Relaxed structures: Fm-3m KI(100) on Immm CsS(101)

6 cells of KI(100) on 4 of CsS(101), with [011] along [10-1]; the film is strained by +3.5% and −1.4% in the plane and +0.0% along its normal. The learned potential PET-MAD placed the film on the substrate, for up to three pairs of terminations. DFT then relaxed up to 6 Å on each side of the interface, with the rest of the substrate held and the rest of the film rigid, and the same atoms of each slab alone.

The interface (40 Cs, 36 I, 36 K and 40 S atoms), relaxed in r2SCAN+rVV10:
152
Lattice="-8.349 5.9651 0 -8.5236 -11.9301 0 0 0 53.76" pbc="T T F"
Cs -15.198 -7.16 7.017
Cs -8.893 -7.16 7.017
Cs -10.936 -1.195 7.017
Cs -4.631 -1.195 7.017
S -7.056 -9.78 8.135
S -12.124 -8.063 8.12
S -5.819 -8.063 8.12
S -9.1 -3.815 8.135
S -2.795 -3.815 8.135
S -7.862 -2.098 8.12
S -1.557 -2.098 8.12
S -4.838 2.15 8.135
Cs -10.22 -10.714 9.288
Cs -12.264 -4.749 9.288
Cs -5.958 -4.749 9.288
Cs -8.002 1.216 9.288
Cs -13.129 -8.635 11.383
Cs -6.824 -8.635 11.383
Cs -8.867 -2.67 11.383
Cs -2.562 -2.67 11.383
S -10.002 -9.58 12.566
S -13.27 -5.328 12.566
S -6.964 -5.328 12.566
S -12.046 -3.615 12.566
S -5.74 -3.615 12.566
S -9.008 0.637 12.566
S -2.702 0.637 12.566
S -7.784 2.35 12.566
Cs -10.139 -6.271 13.742
Cs -12.183 -0.306 13.742
Cs -5.877 -0.306 13.742
Cs -7.921 5.659 13.742
Cs -13.088 -4.164 15.835
Cs -6.782 -4.164 15.835
Cs -8.826 1.801 15.835
Cs -2.521 1.801 15.835
S -7.914 -11.072 17.01
S -11.181 -6.82 17.01
S -4.876 -6.82 17.01
S -9.957 -5.107 17.01
S -3.652 -5.107 17.01
S -6.92 -0.855 17.01
S -0.614 -0.855 17.01
S -5.696 0.858 17.01
Cs -8.051 -7.763 18.186
Cs -10.094 -1.798 18.186
Cs -3.789 -1.798 18.186
Cs -5.832 4.167 18.186
Cs -11 -5.656 20.279
Cs -4.694 -5.656 20.279
Cs -6.738 0.309 20.279
Cs -0.432 0.309 20.279
S -9.093 -8.312 21.454
S -14.174 -6.599 21.454
S -7.869 -6.599 21.454
S -11.137 -2.347 21.454
S -4.831 -2.347 21.454
S -9.913 -0.634 21.454
S -3.607 -0.634 21.454
S -6.875 3.618 21.454
Cs -14.296 -3.299 22.486
Cs -7.986 -3.295 22.479
Cs -10.051 2.681 22.536
Cs -3.744 2.671 22.525
Cs -8.773 -7.172 24.725
Cs -10.887 -1.289 24.725
Cs -15.019 -7.22 24.868
Cs -4.504 -1.33 24.885
S -8.972 -3.937 25.689
S -15.259 -3.849 25.733
S -13.995 -2.176 25.689
S -7.779 -2.213 25.718
S -11.848 -8.191 25.753
S -10.917 1.945 25.788
Cs -7.723 1.035 25.874
Cs -1.434 1.02 25.871
S -4.588 2.064 25.865
S -9.731 3.677 25.864
Cs -12.145 -4.879 26.303
Cs -5.801 -4.821 26.267
K -14.967 -3.391 28.924
K -8.104 -2.603 28.924
I -14.368 -6.899 29.023
I -4.594 -2.018 29.015
K -4.965 1.585 29.124
K -9.392 4.216 29.124
K -11.918 0.521 29.345
I -10.027 -10.137 29.423
K -10.789 -6.742 29.367
I -7.319 -6.01 29.372
I -11.492 -3.013 29.376
I -8.456 0.88 29.43
K -14.366 -6.982 32.638
K -4.511 -2.008 32.63
I -14.976 -3.521 32.67
I -7.983 -2.559 32.67
I -12.126 0.48 32.748
I -5.094 1.486 32.682
I -9.339 4.369 32.679
K -10.101 -10.041 32.811
I -10.837 -6.545 32.757
K -7.299 -6.023 32.78
K -11.481 -3.04 32.781
K -8.586 0.903 32.815
I -10.154 -9.996 36.224
I -14.328 -7.013 36.224
K -10.82 -6.516 36.224
I -7.312 -6.019 36.224
K -14.995 -3.534 36.224
I -11.487 -3.037 36.224
K -7.979 -2.54 36.224
I -4.471 -2.042 36.224
K -12.153 0.443 36.224
I -8.646 0.94 36.224
K -5.138 1.437 36.224
K -9.312 4.42 36.224
K -10.154 -9.996 39.731
K -14.328 -7.013 39.731
I -10.82 -6.516 39.731
K -7.312 -6.019 39.731
I -14.995 -3.534 39.731
K -11.487 -3.037 39.731
I -7.979 -2.54 39.731
K -4.471 -2.042 39.731
I -12.153 0.443 39.731
K -8.646 0.94 39.731
I -5.138 1.437 39.731
I -9.312 4.42 39.731
I -10.149 -9.989 43.215
I -14.324 -7.007 43.215
K -10.812 -6.511 43.24
I -7.308 -6.013 43.215
K -14.987 -3.529 43.24
I -11.483 -3.03 43.215
K -7.971 -2.534 43.24
I -4.467 -2.036 43.215
K -12.145 0.448 43.24
I -8.642 0.946 43.215
K -5.13 1.442 43.24
K -9.304 4.425 43.24
K -10.152 -9.993 46.679
K -14.326 -7.011 46.679
I -10.82 -6.511 46.743
K -7.31 -6.017 46.679
I -14.994 -3.528 46.743
K -11.485 -3.034 46.679
I -7.979 -2.534 46.743
K -4.469 -2.04 46.679
I -12.153 0.448 46.743
K -8.644 0.943 46.679
I -5.138 1.443 46.743
I -9.312 4.425 46.743

The strained slab of Fm-3m KI(100) alone (36 I and 36 K atoms), relaxed in r2SCAN+rVV10:
72
Lattice="-8.349 5.9651 0 -8.5236 -11.9301 0 0 0 30.72" pbc="T T F"
I -10.153 -9.989 6.594
I -14.328 -7.007 6.594
I -7.312 -6.013 6.594
I -11.486 -3.03 6.594
I -4.471 -2.036 6.594
I -8.645 0.947 6.594
K -10.819 -6.513 6.658
K -14.993 -3.531 6.658
K -7.977 -2.537 6.658
K -12.152 0.446 6.658
K -5.136 1.44 6.658
K -9.311 4.423 6.658
K -10.152 -9.995 10.098
K -14.326 -7.012 10.098
I -10.819 -6.512 10.122
K -7.311 -6.018 10.098
I -14.994 -3.529 10.122
K -11.485 -3.036 10.098
I -7.978 -2.535 10.122
K -4.469 -2.041 10.098
I -12.153 0.447 10.122
K -8.644 0.941 10.098
I -5.137 1.441 10.122
I -9.312 4.424 10.122
I -10.154 -9.996 13.606
I -14.328 -7.013 13.606
K -10.82 -6.516 13.606
I -7.312 -6.019 13.606
K -14.995 -3.534 13.606
I -11.487 -3.037 13.606
K -7.979 -2.54 13.606
I -4.471 -2.042 13.606
K -12.153 0.443 13.606
I -8.646 0.94 13.606
K -5.138 1.437 13.606
K -9.312 4.42 13.606
K -10.154 -9.996 17.113
K -14.328 -7.013 17.113
I -10.82 -6.516 17.113
K -7.312 -6.019 17.113
I -14.995 -3.534 17.113
K -11.487 -3.037 17.113
I -7.979 -2.54 17.113
K -4.471 -2.042 17.113
I -12.153 0.443 17.113
K -8.646 0.94 17.113
I -5.138 1.437 17.113
I -9.312 4.42 17.113
I -10.149 -9.989 20.598
I -14.324 -7.007 20.598
K -10.812 -6.511 20.622
I -7.308 -6.013 20.598
K -14.987 -3.529 20.622
I -11.483 -3.03 20.598
K -7.971 -2.534 20.622
I -4.467 -2.036 20.598
K -12.145 0.448 20.622
I -8.642 0.946 20.598
K -5.13 1.442 20.622
K -9.304 4.425 20.622
K -10.152 -9.993 24.062
K -14.326 -7.011 24.062
I -10.82 -6.511 24.126
K -7.31 -6.017 24.062
I -14.994 -3.528 24.126
K -11.485 -3.034 24.062
I -7.979 -2.534 24.126
K -4.469 -2.04 24.062
I -12.153 0.448 24.126
K -8.644 0.943 24.062
I -5.138 1.443 24.126
I -9.312 4.425 24.126
